Relaxed structures from a DFT study of interstitial F in SiGe (F-43m); an ordered alloy

They can include metastable forms, forms that only their symmetry keeps from distorting, and reference structures, such as a clean host or a free molecule. Many lattices were held, and may come from another functional. Learned potentials proposed many of the starting structures, and made any amorphous part.

A supercell with the defect (1 F, 108 Ge and 108 Si atoms, net moment 1 μB), relaxed in HSE06:
217
Lattice="-0.0001 0 -16.6403 16.6402 0 0.0001 0 -16.6402 0" pbc="T T T"
Ge 0 -11.095 -16.638
Ge 2.774 -8.32 -16.637
Ge 0.032 -5.58 -16.632
Ge 11.102 -5.551 -16.632
Ge 5.548 -5.546 -16.638
Ge 13.944 -2.851 -16.638
Ge 0.003 -0.009 -16.632
Ge 11.67 -0.573 -16.065
Si 1.387 -15.255 -15.252
Si 6.934 -15.253 -15.27
Si 4.158 -12.48 -15.255
Si 9.705 -12.478 -15.269
Si 15.252 -12.483 -15.256
Si 1.389 -9.709 -15.254
Si 6.932 -9.705 -15.256
Si 12.48 -9.707 -15.253
Si 4.162 -6.935 -15.254
Si 9.707 -6.934 -15.252
Si 6.938 -4.156 -15.258
Si 4.16 -1.387 -15.254
Si 12.578 -15.236 -15.155
Si 15.26 -6.944 -15.249
Si 1.396 -4.167 -15.25
Si 12.491 -4.169 -15.242
Si 9.695 -1.489 -15.15
Si 15.26 -1.398 -15.243
Ge 8.327 -16.635 -13.868
Ge 0.003 -13.867 -13.864
Ge 5.551 -13.87 -13.871
Ge 11.085 -13.871 -13.867
Ge 2.775 -11.095 -13.866
Ge 8.321 -11.097 -13.87
Ge 13.865 -11.098 -13.869
Ge 0.003 -8.329 -13.862
Ge 5.547 -8.322 -13.866
Ge 11.094 -8.322 -13.865
Ge 2.781 -5.55 -13.863
Ge 13.874 -5.562 -13.859
Ge 8.319 -5.55 -13.865
Ge 0.013 -2.78 -13.86
Ge 5.551 -2.772 -13.869
Ge 2.775 -0.001 -13.865
Ge 11.097 -2.853 -13.787
Ge 13.941 -0.003 -13.792
Si 4.163 -15.255 -12.481
Si 9.712 -15.259 -12.474
Si 1.388 -12.479 -12.482
Si 6.935 -12.482 -12.483
Si 12.477 -12.483 -12.482
Si 4.159 -9.707 -12.483
Si 9.708 -9.709 -12.481
Si 15.254 -9.713 -12.479
Si 1.388 -6.935 -12.48
Si 6.932 -6.935 -12.483
Si 12.484 -6.944 -12.473
Si 4.166 -4.161 -12.48
Si 15.256 -4.163 -12.477
Si 1.396 -1.391 -12.474
Si 6.937 -1.384 -12.483
Si 12.491 -1.398 -12.473
Si 15.308 -15.247 -12.425
Si 9.699 -4.219 -12.422
Ge 2.772 -13.869 -11.097
Ge 8.321 -13.868 -11.096
Ge 13.869 -13.867 -11.09
Ge 0 -11.098 -11.093
Ge 5.545 -11.093 -11.1
Ge 11.096 -11.095 -11.093
Ge 2.774 -8.321 -11.094
Ge 8.321 -8.319 -11.097
Ge 13.871 -8.329 -11.09
Ge 11.101 -5.581 -11.059
Ge 0.002 -5.549 -11.091
Ge 5.55 -5.548 -11.094
Ge 2.781 -2.778 -11.091
Ge 8.319 -2.777 -11.09
Ge 13.874 -2.78 -11.079
Ge 0.03 -0.008 -11.063
Ge 5.548 -0.003 -11.094
Ge 11.102 -0.009 -11.09
Si 1.399 -15.252 -9.694
Si 6.932 -15.253 -9.71
Si 12.482 -15.255 -9.706
Si 4.155 -12.477 -9.716
Si 9.706 -12.479 -9.71
Si 15.25 -12.479 -9.705
Si 1.384 -9.706 -9.709
Si 6.929 -9.702 -9.716
Si 12.48 -9.709 -9.704
Si 4.159 -6.932 -9.709
Si 9.704 -6.949 -9.692
Si 15.254 -6.935 -9.705
Si 1.388 -4.161 -9.705
Si 6.932 -4.158 -9.706
Si 12.484 -4.167 -9.697
Si 4.162 -1.387 -9.705
Si 9.707 -1.389 -9.706
Si 15.26 -1.391 -9.697
Ge 5.537 -13.864 -8.336
Ge 11.093 -13.865 -8.324
Ge 16.636 -13.869 -8.321
Ge 2.769 -11.092 -8.324
Ge 8.316 -11.084 -8.336
Ge 13.867 -11.095 -8.318
Ge -0.001 -8.322 -8.319
Ge 5.545 -8.317 -8.324
Ge 11.096 -8.322 -8.318
Ge 13.87 -5.55 -8.312
Ge 2.774 -5.546 -8.319
Ge 8.321 -5.544 -8.321
Ge 0.003 -2.778 -8.312
Ge 5.547 -2.775 -8.319
Ge 11.094 -2.775 -8.318
Ge 2.771 -0.004 -8.322
Ge 8.318 -0.001 -8.325
Ge 13.868 -0.001 -8.318
Si 4.139 -15.245 -6.954
Si 6.919 -12.466 -6.954
Si 15.252 -15.255 -6.931
Si 9.701 -15.248 -6.942
Si 1.376 -12.476 -6.939
Si 12.478 -12.481 -6.934
Si 4.154 -9.701 -6.94
Si 9.698 -9.691 -6.949
Si 15.25 -9.707 -6.934
Si 1.384 -6.932 -6.934
Si 6.929 -6.925 -6.938
Si 12.48 -6.935 -6.931
Si 4.159 -4.158 -6.934
Si 9.708 -4.159 -6.931
Si 15.254 -4.161 -6.927
Si 1.388 -1.387 -6.932
Si 6.932 -1.385 -6.936
Si 12.48 -1.387 -6.933
Ge 11.087 -16.635 -5.558
Ge 2.757 -13.863 -5.557
Ge 8.304 -13.852 -5.576
Ge 5.537 -11.084 -5.556
Ge 11.092 -11.063 -5.578
Ge 8.316 -8.305 -5.556
Ge 5.507 0 -5.585
Ge 13.863 -13.871 -5.542
Ge 16.633 -11.093 -5.548
Ge 2.77 -8.317 -5.548
Ge 13.867 -8.322 -5.546
Ge -0.001 -5.548 -5.543
Ge 5.546 -5.541 -5.548
Ge 11.096 -5.546 -5.545
Ge 2.774 -2.775 -5.546
Ge 8.322 -2.77 -5.543
Ge 13.864 -2.772 -5.542
Ge 0 -0.003 -5.546
Si 1.383 -15.253 -4.162
Si 12.464 -15.254 -4.16
Si 6.862 -15.224 -4.231
Si 4.138 -12.466 -4.174
Si 15.25 -12.482 -4.158
Si 9.678 -12.42 -4.22
Si 1.376 -9.702 -4.164
Si 6.92 -9.687 -4.174
Si 12.478 -9.706 -4.16
Si 4.155 -6.925 -4.164
Si 9.706 -6.93 -4.161
Si 15.25 -6.935 -4.161
Si 1.387 -4.159 -4.161
Si 6.935 -4.157 -4.158
Si 12.475 -4.156 -4.156
Si 4.158 -1.386 -4.161
Si 9.704 -1.369 -4.161
Si 15.251 -1.384 -4.156
Ge 8.222 -16.621 -2.872
Ge 11.079 -13.782 -2.857
Ge 13.867 -16.635 -2.768
Ge 5.516 -13.852 -2.789
Ge 16.638 -13.868 -2.772
Ge 2.757 -11.083 -2.777
Ge 8.305 -11.065 -2.788
Ge 13.863 -11.097 -2.771
Ge 5.537 -8.306 -2.777
Ge 11.093 -8.316 -2.775
Ge 16.636 -8.319 -2.772
Ge 2.773 -5.544 -2.772
Ge 8.321 -5.544 -2.772
Ge 13.869 -5.55 -2.774
Ge 0.004 -2.777 -2.774
Ge 5.551 -2.77 -2.771
Ge 11.085 -2.769 -2.767
Ge 2.768 -0.001 -2.776
Si 9.444 -15 -1.645
Si 15.26 -15.259 -1.382
Si 4.151 -15.248 -1.392
Si 1.383 -12.479 -1.387
Si 12.465 -12.479 -1.386
Si 6.869 -12.416 -1.416
Si 4.142 -9.689 -1.395
Si 9.701 -9.698 -1.392
Si 15.253 -9.71 -1.385
Si 1.401 -6.948 -1.389
Si 6.932 -6.93 -1.387
Si 12.482 -6.934 -1.386
Si 4.163 -4.159 -1.386
Si 9.712 -4.166 -1.381
Si 15.31 -4.218 -1.394
Si 12.582 -1.487 -1.4
Si 1.387 -1.389 -1.386
Si 6.933 -1.369 -1.389
F 10.366 -15.981 -0.701
Ge 5.536 -16.634 -0.006
Ge 2.769 -13.865 0
Ge 13.867 -13.871 -0.007
Ge 8.231 -13.776 -0.016
Ge 5.511 -11.059 0
Ge 11.088 -11.082 -0.005
Ge 8.318 -8.316 0
Ge 13.869 -8.322 0.001
Ge 2.775 -2.775 0.001
Ge 8.328 -2.769 -0.007
